Relaxed structures from a DFT study of these cases:
- bis(tert-butylimido)bis(dimethylamido)molybdenum adsorbed on a full inhibitor layer of trimethoxy(propyl)silane (bound by Si(nPr)(OMe)3 + H* → SiC5H13O2* + CH4O; 2.8 per nm²) on amorphous SiO2 with 4.1 OH per nm²
- the reaction O-[C5H13O2Si]* + Mo(NtBu)2(NMe2)2 → O-Mo(NtBu)2(NMe2)* + [C5H13O2Si]NMe2 (Mo(NtBu)2(NMe2)2 = bis(tert-butylimido)bis(dimethylamido)molybdenum) at a full inhibitor layer of trimethoxy(propyl)silane (bound by Si(nPr)(OMe)3 + H* → SiC5H13O2* + CH4O; 2.8 per nm²) on amorphous SiO2 with 4.1 OH per nm²
- the reaction O-H* + Mo(NtBu)2(NMe2)2 → O-Mo(NtBu)2(NMe2)* + HNMe2 (Mo(NtBu)2(NMe2)2 = bis(tert-butylimido)bis(dimethylamido)molybdenum) at a full inhibitor layer of trimethoxy(propyl)silane (bound by Si(nPr)(OMe)3 + H* → SiC5H13O2* + CH4O; 2.8 per nm²) on amorphous SiO2 with 4.1 OH per nm²
- bis(tert-butylimido)bis(dimethylamido)molybdenum adsorbed on a full inhibitor layer of trimethoxy(propyl)silane (bound by Si(nPr)(OMe)3 + H* → SiC5H13O2* + CH4O; 2.8 per nm²), less one molecule per cell, on amorphous SiO2 with 4.1 OH per nm²
- the reaction O-H* + Mo(NtBu)2(NMe2)2 → O-Mo(NtBu)2(NMe2)* + HNMe2 (Mo(NtBu)2(NMe2)2 = bis(tert-butylimido)bis(dimethylamido)molybdenum) at a full inhibitor layer of trimethoxy(propyl)silane (bound by Si(nPr)(OMe)3 + H* → SiC5H13O2* + CH4O; 2.8 per nm²), less one molecule per cell, on amorphous SiO2 with 4.1 OH per nm²
- the reaction O-[C5H13O2Si]* + Mo(NtBu)2(NMe2)2 → O-Mo(NtBu)2(NMe2)* + [C5H13O2Si]NMe2 (Mo(NtBu)2(NMe2)2 = bis(tert-butylimido)bis(dimethylamido)molybdenum) at a full inhibitor layer of trimethoxy(propyl)silane (bound by Si(nPr)(OMe)3 + H* → SiC5H13O2* + CH4O; 2.8 per nm²), less one molecule per cell, on amorphous SiO2 with 4.1 OH per nm²

They can include metastable forms and reference structures, such as a clean host or a free molecule. Learned potentials proposed many of the starting structures, and made any amorphous part.

A slab (C15H48O66Si32), relaxed in r2SCAN+rVV10 with the first 34 atoms held:
161
Lattice="12.0481 0 0 -0.1842 12.0409 0 0 0 30" pbc="T T F"
H 6.495 8.504 6
H 1.397 2.37 6.221
H 5.891 4.253 6.189
H 11.44 11.547 6.235
O 0.269 11.591 6.618
O 0.771 2.226 6.933
O 8.161 3.645 7.092
H 10.633 4.226 7.212
Si 6.606 3.958 7.436
Si 6.571 8.685 7.449
Si 0.771 0.764 7.654
O 7.192 10.182 7.744
H 2.94 4.14 7.884
Si 9.444 3.98 8.027
O 5.941 2.668 8.148
O 7.549 7.546 8.092
O 5.076 8.57 8.086
O 2.237 0.405 8.21
O 6.488 5.182 8.481
O 9.145 0.083 8.704
O 11.695 0.874 8.784
O 9.067 5.368 8.81
O 3.884 10.753 8.875
O 9.703 2.679 8.951
Si 7.654 6.183 8.968
Si 7.948 10.878 9.001
Si 3.326 0.06 9.346
Si 10.2 1.178 9.301
Si 4.285 9.267 9.312
O 8.806 9.659 9.647
O 2.968 8.441 9.835
O 6.863 11.426 10.101
O 5.329 9.28 10.562
O 2.308 11.819 10.685
Si 3.017 4.294 9.33
O 2.998 5.886 9.494
O 4.472 1.164 9.663
Si 5.367 2.514 9.666
O 4.387 3.746 9.992
O 1.803 3.564 10.122
O 7.323 6.443 10.53
Si 2.831 7.031 10.59
O 6.552 2.625 10.785
O 10.35 1.086 10.898
Si 9.189 9.476 11.219
O 1.382 6.809 11.296
O 10.669 10.019 11.486
Si 1.316 3.319 11.649
O 11.744 3.276 11.551
O 4.109 7.051 11.605
O 9.019 7.96 11.724
Si 7.109 11.487 11.714
O 9.068 3.168 11.826
Si 10.49 2.332 11.918
Si 4.977 8.403 11.922
O 7.977 0.86 12.033
Si 7.608 2.424 11.999
Si 7.681 7.079 11.972
Si 1.979 0.3 12.119
O 8.147 10.335 12.097
O 1.965 1.932 12.214
O 0.292 11.837 12.325
O 6.406 7.946 12.52
O 1.756 4.591 12.585
Si 1.199 6.12 12.766
Si 11.398 10.622 12.795
O 5.872 11.364 12.756
O 4.027 9.283 12.891
O 8.015 5.978 13.087
O 2.71 11.624 13.243
O 0.251 9.387 13.325
O 10.75 1.814 13.405
O 7.089 2.792 13.484
O 11.787 6.027 13.47
H 9.354 3.847 13.597
O 1.953 7.233 13.705
O 10.338 11.255 13.85
Si 3.349 10.312 13.943
H 4.307 3.849 14.243
Si 1.141 8.513 14.35
Si 5.912 11.382 14.403
Si 10.284 0.703 14.489
O 9.341 4.199 14.496
Si 8.642 5.657 14.549
O 8.749 1.059 14.837
Si 7.386 1.956 14.882
O 2.289 9.515 14.886
O 4.488 10.837 14.94
O 6.218 0.833 14.969
Si 11.371 6.461 15.009
O 9.783 6.743 14.968
H 4.888 7.519 15.048
O 7.044 10.384 14.961
H 1.985 3.759 15.138
H 2.57 5.405 15.079
C 4.124 3.956 15.315
O 0.116 7.842 15.406
H 2.287 1.443 15.573
C 2.709 4.447 15.586
H 4.868 4.653 15.707
O 7.513 5.61 15.708
O 11.218 0.859 15.774
H 4.312 2.989 15.785
H 7.184 6.492 15.998
H 7.334 3.829 16.135
O 11.788 5.353 16.098
C 5.126 7.753 16.088
O 7.251 2.864 16.19
O 6.527 8.031 16.212
H 2.294 11.847 16.237
H 4.518 8.597 16.413
Si 7.159 9.558 16.365
C 2.396 0.865 16.495
O 8.744 9.38 16.603
H 4.892 6.886 16.708
O -0.058 10.784 16.934
H 3.314 1.173 16.997
C 2.389 4.633 17.071
Si 11.91 0.349 17.151
H 10.443 8.456 17.213
O 1.299 1.099 17.373
H 5.173 10.492 17.4
H 8.949 0.65 17.548
Si 0.639 5.127 17.45
H 3.067 5.371 17.513
C 9.405 8.542 17.53
H 2.578 3.693 17.605
H 8.956 7.545 17.561
H 0.73 9.011 17.589
C 6.224 10.433 17.708
H 6.56 11.475 17.759
C 0.711 10.059 17.886
H 1.74 10.432 17.933
O 11.888 3.991 18.316
O 0.688 6.497 18.356
C 9.382 0.315 18.496
H 9.38 8.976 18.535
H 9.156 11.263 18.479
C 10.835 0.789 18.583
H 10.842 1.883 18.613
H 10.715 6.499 18.911
H 0.273 10.135 18.889
H 6.176 8.691 18.998
C 6.313 9.774 19.09
C 11.697 6.817 19.273
H 1.006 2.641 19.367
H 11.686 7.897 19.419
H 11.292 0.454 19.523
C 0.445 3.563 19.536
H 7.319 9.918 19.498
H 7.503 0.542 19.58
C 8.546 0.857 19.648
H 8.561 1.949 19.648
H 4.269 10.133 19.704
H 1.122 4.32 19.946
C 5.282 10.326 20.067
H 11.878 6.335 20.238
H 5.388 11.407 20.18
H 11.704 3.375 20.266
H 8.936 0.517 20.612
H 5.377 9.872 21.055

A slab (C27H78MoN4O66Si32), relaxed in r2SCAN+rVV10 with the first 34 atoms held:
208
Lattice="12.0481 0 0 -0.1842 12.0409 0 0 0 32.5" pbc="T T F"
H 6.495 8.504 6
H 1.397 2.37 6.221
H 5.891 4.253 6.189
H 11.44 11.547 6.236
O 0.269 11.591 6.618
O 0.771 2.226 6.933
O 8.161 3.645 7.092
H 10.633 4.226 7.212
Si 6.606 3.958 7.436
Si 6.571 8.685 7.449
Si 0.771 0.764 7.654
O 7.192 10.182 7.744
H 2.94 4.14 7.884
Si 9.444 3.98 8.027
O 5.941 2.668 8.148
O 7.549 7.546 8.092
O 5.076 8.57 8.086
O 2.237 0.405 8.21
O 6.488 5.182 8.481
O 9.145 0.083 8.704
O 11.695 0.874 8.784
O 9.067 5.368 8.81
O 3.884 10.753 8.875
O 9.703 2.679 8.951
Si 7.654 6.183 8.968
Si 7.948 10.878 9.001
Si 3.326 0.06 9.347
Si 10.2 1.178 9.301
Si 4.285 9.267 9.312
O 8.806 9.659 9.647
O 2.968 8.441 9.835
O 6.863 11.426 10.101
O 5.329 9.28 10.562
O 2.308 11.819 10.685
Si 3.008 4.293 9.323
O 3.039 5.888 9.455
O 4.481 1.155 9.664
Si 5.368 2.512 9.674
O 4.362 3.725 9.998
O 1.762 3.602 10.108
O 7.338 6.452 10.528
Si 2.841 7.017 10.561
O 6.536 2.64 10.815
O 10.325 1.085 10.909
O 1.372 6.755 11.218
Si 9.193 9.505 11.218
O 10.662 10.087 11.47
O 11.746 3.219 11.628
Si 1.317 3.316 11.642
O 4.115 7.035 11.586
O 9.04 7.988 11.725
Si 7.09 11.493 11.715
O 9.053 3.158 11.863
Si 4.989 8.383 11.909
Si 10.459 2.303 11.972
Si 7.714 7.085 11.963
Si 1.991 0.309 12.114
O 7.91 0.875 12.097
Si 7.576 2.451 12.058
O 8.147 10.356 12.097
O 2.019 1.942 12.17
O 0.287 11.9 12.363
O 6.42 7.925 12.512
O 1.763 4.588 12.574
Si 1.196 6.122 12.712
O 5.838 11.308 12.725
Si 11.366 10.684 12.796
O 4.041 9.263 12.873
O 8.104 5.973 13.048
O 2.734 11.621 13.219
O 0.213 9.445 13.317
O 10.657 1.795 13.486
O 7.088 2.881 13.541
O 11.811 6 13.469
O 1.926 7.297 13.577
H 9.312 3.759 13.775
O 10.275 11.275 13.848
Si 3.369 10.302 13.912
H 4.704 5.249 14.07
Si 1.137 8.546 14.283
Si 5.87 11.427 14.367
H 1.074 1.199 14.455
Si 8.667 5.708 14.544
Si 10.137 0.678 14.559
H 4.197 3.657 14.624
O 9.34 4.234 14.613
O 6.061 0.911 14.811
H 1.182 2.922 14.827
H 2.31 5.199 14.78
O 2.305 9.503 14.825
O 8.623 1.109 14.912
H 2.637 1.891 14.929
C 4.369 4.688 14.947
H 5.342 8.005 14.897
O 4.49 10.81 14.936
Si 7.244 2.016 14.961
Si 11.439 6.471 15.007
O 9.853 6.745 14.984
O 7.068 10.559 14.994
C 1.559 1.932 15.1
O 0.154 7.871 15.369
C 3.098 5.291 15.526
H 5.186 4.681 15.671
O 7.52 5.824 15.661
H 3.23 6.366 15.689
O 10.957 0.698 15.944
H 7.392 6.732 16.016
C 5.466 7.942 15.979
O 11.93 5.419 16.135
O 7.023 2.827 16.295
H 5.275 6.922 16.301
O 6.825 8.26 16.332
H 4.6 2.375 16.444
Si 7.339 9.832 16.425
O 1.285 1.669 16.468
H 4.759 8.615 16.469
H 2.429 3.566 16.643
O 8.943 9.851 16.589
O 0.597 11.038 16.604
H 8.405 4.415 16.782
C 2.584 4.631 16.804
Si 0.216 0.513 16.886
H 4.292 0.694 16.886
H 10.548 3.413 16.969
H 10.816 9.24 17.043
H 2.642 10.974 17.007
H 9.592 7.959 17.135
H 9.277 2.201 17.215
C 4.347 1.722 17.274
C 9.794 9.011 17.344
H 1.741 9.47 17.271
Si 0.981 5.334 17.366
C 1.702 10.553 17.371
H 3.346 1.984 17.636
C 9.724 3.11 17.614
H 3.335 4.698 17.598
N 8.701 4.153 17.719
H 5.378 10.393 17.749
H 10.073 5.749 17.904
C 6.454 10.575 17.875
H 6.558 11.666 17.935
O 1.31 6.799 18.016
N 5.315 1.823 18.342
Mo 6.747 3.223 18.334
H 8.382 6.112 18.346
C 9.173 5.365 18.389
H 3.86 6.522 18.396
H -0.031 8.306 18.445
H 9.681 9.194 18.417
H 1.593 10.804 18.432
O 0.215 4.431 18.5
H 10.11 2.913 18.611
N 5.896 4.749 18.608
H 5.368 7.435 18.579
C -0.006 0.704 18.713
C 0.5 7.495 18.945
H 11.56 1.653 18.953
H 7.184 8.842 18.968
H 11.543 10.631 19.046
H 1.018 0.805 19.1
C 4.649 6.797 19.094
H 4.493 0.109 19.233
C 6.947 9.894 19.169
H 10.097 11.587 19.16
H 9.406 5.148 19.431
H 11.816 6.835 19.424
C 11.16 11.584 19.422
C 4.803 1.131 19.495
H 1.613 3.294 19.534
H 7.891 10.355 19.478
C 0.862 4.072 19.708
C 5.356 5.571 19.675
H 1.144 7.925 19.716
H 3.605 4.312 19.783
H 3.909 1.635 19.908
N 7.395 2.763 19.888
H 4.196 7.376 19.903
H 5.004 9.485 20.024
H 7.126 6.758 20.102
H 1.35 4.932 20.179
H 9.012 0.714 20.27
H 5.551 1.077 20.282
C 5.953 9.935 20.322
H 0.111 3.679 20.396
C 4.355 4.716 20.461
C 6.471 6.05 20.612
H 5.741 10.955 20.638
H 9.97 3.022 20.662
H 7.429 0.284 20.918
H 4.867 3.879 20.933
H 7.07 5.203 20.944
C 11.344 11.631 20.933
C 8.318 0.888 21.092
C 7.956 2.373 21.157
H 3.856 5.314 21.229
H 6.329 9.382 21.187
H 0.349 11.492 21.191
H 11.218 0.557 21.337
C 9.225 3.188 21.44
H 10.766 10.855 21.44
H 9.005 4.255 21.49
H 6.045 6.549 21.486
H 8.783 0.56 22.024
H 6.025 2.062 22.116
C 6.951 2.609 22.294
H 9.651 2.878 22.397
H 6.712 3.667 22.395
H 7.379 2.261 23.237

A slab (C25H71MoN3O66Si32), relaxed in r2SCAN+rVV10 with the first 34 atoms held:
198
Lattice="12.0481 0 0 -0.1842 12.0409 0 0 0 32.5" pbc="T T F"
H 6.495 8.504 6
H 1.397 2.37 6.221
H 5.891 4.253 6.189
H 11.44 11.547 6.236
O 0.269 11.591 6.618
O 0.771 2.226 6.933
O 8.161 3.645 7.092
H 10.633 4.226 7.212
Si 6.606 3.958 7.436
Si 6.571 8.685 7.449
Si 0.771 0.764 7.654
O 7.192 10.182 7.744
H 2.94 4.14 7.884
Si 9.444 3.98 8.027
O 5.941 2.668 8.148
O 7.549 7.546 8.092
O 5.076 8.57 8.086
O 2.237 0.405 8.21
O 6.488 5.182 8.481
O 9.145 0.083 8.704
O 11.695 0.874 8.784
O 9.067 5.368 8.81
O 3.884 10.753 8.875
O 9.703 2.679 8.951
Si 7.654 6.183 8.968
Si 7.948 10.878 9.001
Si 3.326 0.06 9.347
Si 10.2 1.178 9.301
Si 4.285 9.267 9.312
O 8.806 9.659 9.647
O 2.968 8.441 9.835
O 6.863 11.426 10.101
O 5.329 9.28 10.562
O 2.308 11.819 10.685
Si 3.017 4.295 9.323
O 3.054 5.89 9.458
O 4.481 1.155 9.664
Si 5.369 2.51 9.668
O 4.369 3.725 10
O 1.774 3.598 10.104
O 7.347 6.435 10.537
Si 2.838 7.018 10.562
O 6.557 2.639 10.783
O 10.343 1.088 10.906
O 1.365 6.748 11.205
Si 9.178 9.49 11.223
O 10.646 10.072 11.48
O 11.753 3.236 11.61
Si 1.323 3.32 11.636
O 4.101 7.047 11.599
O 9.029 7.973 11.734
Si 7.096 11.503 11.718
O 9.075 3.167 11.852
Si 4.987 8.389 11.911
O 7.956 0.88 12.049
Si 10.48 2.308 11.963
Si 7.599 2.45 12.014
Si 7.705 7.066 11.983
Si 1.983 0.307 12.11
O 8.126 10.342 12.1
O 2.009 1.94 12.173
O 0.281 11.886 12.344
O 6.415 7.928 12.507
O 1.771 4.59 12.567
Si 1.191 6.121 12.702
Si 11.367 10.672 12.794
O 5.861 11.392 12.766
O 4.072 9.295 12.881
O 8.044 5.978 13.107
O 2.722 11.624 13.219
O 0.218 9.44 13.32
O 10.701 1.795 13.471
O 7.062 2.861 13.483
O 11.806 5.995 13.455
O 1.93 7.297 13.558
H 9.354 3.867 13.663
Si 3.373 10.318 13.917
O 10.291 11.275 13.853
H 4.587 5.209 14.018
Si 1.142 8.535 14.281
Si 5.873 11.48 14.412
Si 10.164 0.688 14.541
H 1.092 1.124 14.485
O 9.303 4.203 14.567
Si 8.638 5.682 14.6
H 4.128 3.635 14.651
O 8.635 1.101 14.839
H 2.232 5.198 14.776
H 5.421 8.078 14.763
O 2.318 9.491 14.818
O 6.084 0.958 14.917
H 2.609 1.911 14.942
Si 7.303 2.043 14.901
H 1.093 2.853 14.852
C 4.288 4.681 14.928
O 4.475 10.87 14.946
Si 11.409 6.46 14.99
O 9.83 6.749 14.954
O 7.055 10.586 15.035
C 1.533 1.889 15.125
O 0.162 7.842 15.359
C 3.023 5.288 15.519
H 5.126 4.727 15.626
H 3.162 6.362 15.68
O 7.545 5.78 15.769
C 5.458 7.963 15.845
O 10.935 0.723 15.95
O 11.85 5.384 16.113
H 7.389 6.687 16.099
H 5.244 6.928 16.102
O 7.172 2.941 16.207
O 6.782 8.26 16.318
H 4.714 8.613 16.311
Si 7.327 9.815 16.445
O 1.29 1.612 16.498
H 4.346 2.379 16.592
H 2.373 3.564 16.637
O 8.931 9.775 16.619
O 0.558 11.01 16.585
C 2.508 4.633 16.795
Si 0.181 0.482 16.896
H 2.613 10.843 16.883
H 10.737 8.927 16.986
H 3.996 0.728 17.078
H 9.361 7.835 17.247
C 1.673 10.534 17.343
Si 0.872 5.265 17.352
C 9.718 8.862 17.366
H 1.638 9.444 17.363
C 4.14 1.747 17.459
H 3.248 4.721 17.597
H 5.399 10.357 17.837
H 3.205 2.081 17.918
C 6.475 10.564 17.916
Mo 6.505 3.209 18.031
H 6.567 11.656 17.95
O 1.14 6.705 18.085
N 5.67 4.744 18.337
H 5.234 7.517 18.276
N 5.239 1.776 18.398
O 0.167 4.253 18.439
H 3.721 6.604 18.433
H 9.709 9.123 18.427
H 1.653 10.906 18.373
C 11.971 0.637 18.723
H -0.098 8.247 18.658
H 11.329 1.492 18.947
C 4.637 6.9 18.944
H 11.687 10.52 18.946
H 7.202 8.846 19.021
H 0.911 0.919 19.112
H 7.371 6.631 19.111
C 0.3 7.31 19.051
C 7.041 9.915 19.195
H 1.852 3.347 19.266
H 11.511 6.662 19.332
N 7.549 2.921 19.379
H 10.157 3.389 19.394
C 5.451 5.692 19.42
H 8.031 10.336 19.395
H 10.217 11.337 19.363
C 11.303 11.413 19.445
H 4.537 0.13 19.477
H 9.217 0.978 19.455
C 4.883 1.158 19.647
C 0.951 3.894 19.568
H 4.359 7.51 19.807
C 6.803 6.192 19.935
H 0.89 7.532 19.945
H 4.064 1.704 20.144
H 1.255 4.776 20.144
H 0.357 3.246 20.21
H 3.718 4.631 20.163
H 5.161 9.685 20.246
H 5.739 1.136 20.317
C 9.662 3.566 20.349
H 7.382 5.368 20.343
C 8.803 1.205 20.435
H 9.396 4.623 20.393
C 6.169 10.061 20.435
C 8.42 2.686 20.497
C 4.683 4.976 20.538
H 7.923 0.577 20.586
H 6.665 6.949 20.712
H 6.079 11.1 20.747
H 5.246 4.108 20.886
C 11.726 11.376 20.908
H 0.767 11.318 20.989
H 9.537 0.962 21.205
H 10.358 3.354 21.163
H 6.585 9.497 21.273
H 11.597 0.238 21.437
H 4.508 5.648 21.383
H 11.306 10.514 21.432
C 7.716 2.976 21.828
H 6.803 2.387 21.921
H 7.457 4.03 21.923
H 8.38 2.711 22.654

A slab (C15H48O66Si32), relaxed in r2SCAN+rVV10 with the first 34 atoms held:
161
Lattice="12.0481 0 0 -0.1842 12.0409 0 0 0 30" pbc="T T F"
H 6.495 8.504 6
H 1.397 2.37 6.221
H 5.891 4.253 6.189
H 11.44 11.547 6.235
O 0.269 11.591 6.618
O 0.771 2.226 6.933
O 8.161 3.645 7.092
H 10.633 4.226 7.212
Si 6.606 3.958 7.436
Si 6.571 8.685 7.449
Si 0.771 0.764 7.654
O 7.192 10.182 7.744
H 2.94 4.14 7.884
Si 9.444 3.98 8.027
O 5.941 2.668 8.148
O 7.549 7.546 8.092
O 5.076 8.57 8.086
O 2.237 0.405 8.21
O 6.488 5.182 8.481
O 9.145 0.083 8.704
O 11.695 0.874 8.784
O 9.067 5.368 8.81
O 3.884 10.753 8.875
O 9.703 2.679 8.951
Si 7.654 6.183 8.968
Si 7.948 10.878 9.001
Si 3.326 0.06 9.346
Si 10.2 1.178 9.301
Si 4.285 9.267 9.312
O 8.806 9.659 9.647
O 2.968 8.441 9.835
O 6.863 11.426 10.101
O 5.329 9.28 10.562
O 2.308 11.819 10.685
Si 3.019 4.309 9.328
O 3.039 5.902 9.48
O 4.471 1.161 9.659
Si 5.363 2.511 9.665
O 4.375 3.736 9.991
O 1.785 3.632 10.136
O 7.328 6.452 10.526
Si 2.849 7.031 10.588
O 6.532 2.613 10.793
O 10.35 1.101 10.902
Si 9.185 9.473 11.217
O 1.401 6.795 11.285
O 11.724 3.301 11.55
O 10.654 10.057 11.457
O 4.114 7.056 11.618
Si 1.295 3.352 11.654
O 9.027 7.959 11.739
Si 7.11 11.482 11.718
O 9.033 3.173 11.773
Si 10.452 2.369 11.905
Si 4.986 8.409 11.927
O 7.972 0.855 12.038
Si 7.598 2.423 12.003
Si 7.693 7.06 11.977
Si 1.973 0.339 12.098
O 8.151 10.332 12.103
O 1.979 1.97 12.193
O 0.265 11.93 12.27
O 6.416 7.936 12.514
O 1.709 4.598 12.64
Si 11.413 10.684 12.732
Si 1.166 6.137 12.757
O 5.891 11.322 12.778
O 4.014 9.296 12.879
O 8.031 5.918 13.051
O 0.335 9.473 13.188
O 2.68 11.647 13.231
O 10.741 1.885 13.415
O 11.707 6.091 13.371
O 7.053 2.751 13.489
O 1.888 7.239 13.727
O 10.385 11.295 13.84
Si 3.322 10.329 13.92
H 10.129 3.878 14.218
Si 1.101 8.57 14.284
H 4.485 6.977 14.45
Si 5.913 11.31 14.427
Si 10.306 0.74 14.485
Si 8.61 5.56 14.527
O 9.284 4.088 14.619
H 3.509 3.706 14.747
O 8.769 1.052 14.838
Si 7.385 1.924 14.88
Si 11.317 6.559 14.911
O 9.721 6.678 14.937
O 2.251 9.542 14.864
O 4.447 10.846 14.932
O 6.273 0.748 14.998
O 6.942 10.22 15.03
H 1.89 3.132 15.194
O -0.061 8.006 15.252
C 4.679 7.275 15.48
H 2.558 0.828 15.558
C 2.782 3.653 15.557
O 7.424 5.478 15.616
O 6.036 7.7 15.598
H 6.902 6.312 15.716
O 11.23 0.903 15.786
H 3.984 8.066 15.759
H 9.565 9.787 15.887
O 2.481 4.982 15.97
O 11.895 5.491 15.976
H 7.249 3.803 16.096
H 4.514 6.411 16.122
O 7.19 2.834 16.18
Si 6.694 9.083 16.199
H 3.211 3.085 16.385
H 2.299 11.391 16.535
C 2.52 0.44 16.579
O 8.123 8.52 16.69
C 9.334 9.248 16.807
Si 1.199 5.379 16.902
H 10.137 8.541 17.003
O 11.788 10.8 17.033
H 3.431 0.742 17.099
Si 11.924 0.389 17.166
H 8.778 0.031 17.26
O 1.401 0.964 17.284
H 4.61 9.776 17.293
O 1.497 6.891 17.443
H 0.499 8.999 17.629
C 5.665 9.756 17.589
H 9.28 9.955 17.637
H 0.824 3.163 17.761
H 5.93 10.807 17.751
H 2.983 8.223 17.906
C 0.339 9.994 18.042
H 8.374 1.521 18.095
C 8.605 0.465 18.248
C 0.943 4.14 18.241
H 3.39 6.534 18.262
C 2.584 7.273 18.269
H 1.301 10.408 18.368
H 10.83 2.074 18.529
C 11.063 1.014 18.687
H 3.059 3.996 18.701
H 5.556 7.92 18.728
H 7.533 12.028 18.668
H 0.003 4.347 18.765
C 5.838 8.967 18.892
H 11.732 9.915 18.916
C 9.802 0.286 19.168
C 2.107 4.061 19.241
H 6.897 8.942 19.164
H 2.242 7.412 19.299
H 9.831 11.26 19.3
H 11.821 0.999 19.478
H 2.031 1.939 19.641
H 2.152 4.988 19.819
H 3.96 9.568 19.802
C 5.027 9.552 20.04
H 9.541 0.659 20.164
C 1.996 2.879 20.194
H 5.331 10.582 20.239
H 1.051 2.912 20.744
H 2.808 2.883 20.923
H 5.16 8.982 20.962

A slab (C27H78MoN4O66Si32), relaxed in r2SCAN+rVV10 with the first 34 atoms held:
208
Lattice="12.0481 0 0 -0.1842 12.0409 0 0 0 32.5" pbc="T T F"
H 6.495 8.504 6
H 1.397 2.37 6.221
H 5.891 4.253 6.189
H 11.44 11.547 6.236
O 0.269 11.591 6.618
O 0.771 2.226 6.933
O 8.161 3.645 7.092
H 10.633 4.226 7.212
Si 6.606 3.958 7.436
Si 6.571 8.685 7.449
Si 0.771 0.764 7.654
O 7.192 10.182 7.744
H 2.94 4.14 7.884
Si 9.444 3.98 8.027
O 5.941 2.668 8.148
O 7.549 7.546 8.092
O 5.076 8.57 8.086
O 2.237 0.405 8.21
O 6.488 5.182 8.481
O 9.145 0.083 8.704
O 11.695 0.874 8.784
O 9.067 5.368 8.81
O 3.884 10.753 8.875
O 9.703 2.679 8.951
Si 7.654 6.183 8.968
Si 7.948 10.878 9.001
Si 3.326 0.06 9.347
Si 10.2 1.178 9.301
Si 4.285 9.267 9.312
O 8.806 9.659 9.647
O 2.968 8.441 9.835
O 6.863 11.426 10.101
O 5.329 9.28 10.562
O 2.308 11.819 10.685
Si 3.004 4.322 9.34
O 2.959 5.909 9.553
O 4.466 1.172 9.665
Si 5.361 2.524 9.667
O 4.378 3.759 9.982
O 1.791 3.608 10.15
O 7.308 6.461 10.515
Si 2.803 7.053 10.66
O 6.538 2.637 10.795
O 10.387 1.112 10.898
Si 9.21 9.474 11.208
O 10.701 10.002 11.438
O 1.403 6.789 11.463
O 11.744 3.343 11.595
O 4.107 7.086 11.649
Si 1.319 3.363 11.68
O 9.037 7.959 11.714
Si 7.142 11.497 11.711
O 9.077 3.179 11.755
Si 10.492 2.37 11.916
Si 7.693 7.082 11.949
Si 4.988 8.433 11.931
O 8.002 0.875 12.003
Si 7.637 2.445 11.977
Si 1.975 0.34 12.094
O 8.194 10.355 12.097
O 1.97 1.962 12.205
O 0.286 11.883 12.267
O 6.437 7.978 12.494
O 1.794 4.568 12.683
Si 11.462 10.616 12.719
O 5.931 11.361 12.781
O 4.052 9.35 12.885
O 8.014 5.932 13.016
Si 1.259 6.094 12.968
O 0.393 9.416 13.183
O 2.703 11.689 13.229
O 10.814 1.83 13.4
O 7.143 2.777 13.482
O 11.939 5.896 13.848
O 2.011 7.262 13.832
O 10.416 11.223 13.81
Si 3.352 10.383 13.919
H 10.38 4.175 14.124
Si 1.173 8.582 14.333
Si 8.734 5.658 14.445
H 5.57 7.093 14.361
Si 5.932 11.373 14.424
Si 10.387 0.674 14.452
H 4.471 4.003 14.51
O 9.493 4.223 14.493
H 2.99 3.035 14.65
O 8.848 1.009 14.794
O 9.764 6.865 14.772
Si 7.498 1.929 14.85
O 2.308 9.594 14.876
O 4.461 10.943 14.927
O 6.332 0.809 15
O 6.911 10.26 15.057
C 3.698 3.658 15.201
Si 11.317 6.638 15.242
H 4.466 8.187 15.227
C 5.218 7.409 15.339
O 0.043 8.071 15.347
H 9.286 9.112 15.411
H 2.623 0.732 15.613
O 7.593 5.507 15.588
O 3.021 4.794 15.732
O 11.339 0.765 15.752
H 0.5 4.138 15.849
H 4.761 6.553 15.831
H 4.174 3.056 15.98
H 7.497 3.827 16.044
H 7.23 6.338 15.957
O 7.405 2.861 16.143
O 6.337 7.857 16.121
C 9.397 9.465 16.435
H 9.72 10.502 16.41
H 1.222 2.647 16.467
Si 6.732 9.427 16.467
C 2.672 0.382 16.648
O 11.412 5.904 16.636
H 2.665 11.348 16.645
C 0.608 3.507 16.721
O 0.041 10.547 16.702
H 5.682 4.628 16.922
H 3.105 8.513 16.909
H 8.679 0.204 17.026
H 11.665 3.164 17.023
H 10.144 8.863 16.95
Si 0.009 0.087 17.054
H 3.515 0.875 17.138
O 8.18 9.379 17.172
Si 2.694 5.108 17.301
O 1.49 0.699 17.363
O 2.297 6.686 17.353
H 0.68 8.739 17.429
H 5.587 11.318 17.426
H 9.101 5.697 17.648
H 4.561 9.924 17.567
H 8.307 7.272 17.747
C 3.174 7.744 17.678
C 5.596 10.254 17.692
N 1.226 4.265 17.841
H 4.212 7.42 17.764
C 0.502 9.749 17.788
H 8.845 1.639 18.021
C 5.544 4.87 17.977
C 8.682 0.561 18.056
H 5.769 5.938 18.08
H 1.429 10.159 18.206
C 8.882 6.533 18.309
H 4.013 3.475 18.43
C 4.105 4.568 18.389
H 7.684 0.395 18.462
H 7.547 4.182 18.483
C 11.155 0.417 18.635
H 2.872 8.178 18.63
H 11.8 9.703 18.582
H 11.126 1.509 18.725
H 2.179 2.538 18.69
H 6.287 2.988 18.731
Mo 11.616 5.865 18.733
H 9.541 10.828 18.683
C 6.518 4.053 18.813
N 10.097 7.119 18.83
C 9.566 11.9 18.883
C 1.479 3.329 18.96
H 8.251 6.162 19.131
H 6.497 7.987 19.11
H 0.535 2.866 19.231
C 6.041 10.112 19.16
H 7.075 10.451 19.248
H 9.165 8.922 19.33
H 11.844 0.082 19.421
H 3.931 4.888 19.42
N 10.847 4.515 19.579
C 5.94 8.701 19.722
H 1.847 3.874 19.827
C 9.802 8.156 19.787
H 4.903 8.363 19.774
H 5.439 10.789 19.776
H 6.455 4.335 19.869
N 0.541 6.713 19.922
H 9.33 12.006 19.947
H 8.601 3.097 20.03
H 2.035 9.009 19.996
H 10.717 8.622 20.144
H 9.959 1.986 20.233
H 3.171 6.709 20.331
C 9.436 2.828 20.673
H 9.251 7.762 20.657
H 6.353 8.654 20.732
H 0.513 9.335 20.824
C 10.384 4.012 20.863
C 1.456 8.793 20.89
H 8.704 5.368 21.035
C 1.214 7.287 21.071
C 2.564 6.575 21.226
H 11.992 2.62 21.323
H 2.417 5.506 21.393
H 9.041 2.512 21.643
C 9.61 5.121 21.591
C 11.574 3.547 21.717
H 0.314 4.298 21.724
H 10.213 6.018 21.681
H 2.007 9.177 21.752
H 3.109 6.987 22.078
H 11.489 7.63 22.277
C 0.401 7.12 22.361
H 9.321 4.781 22.588
H 0.221 6.074 22.596
H 11.252 3.362 22.745
H 0.95 7.569 23.193
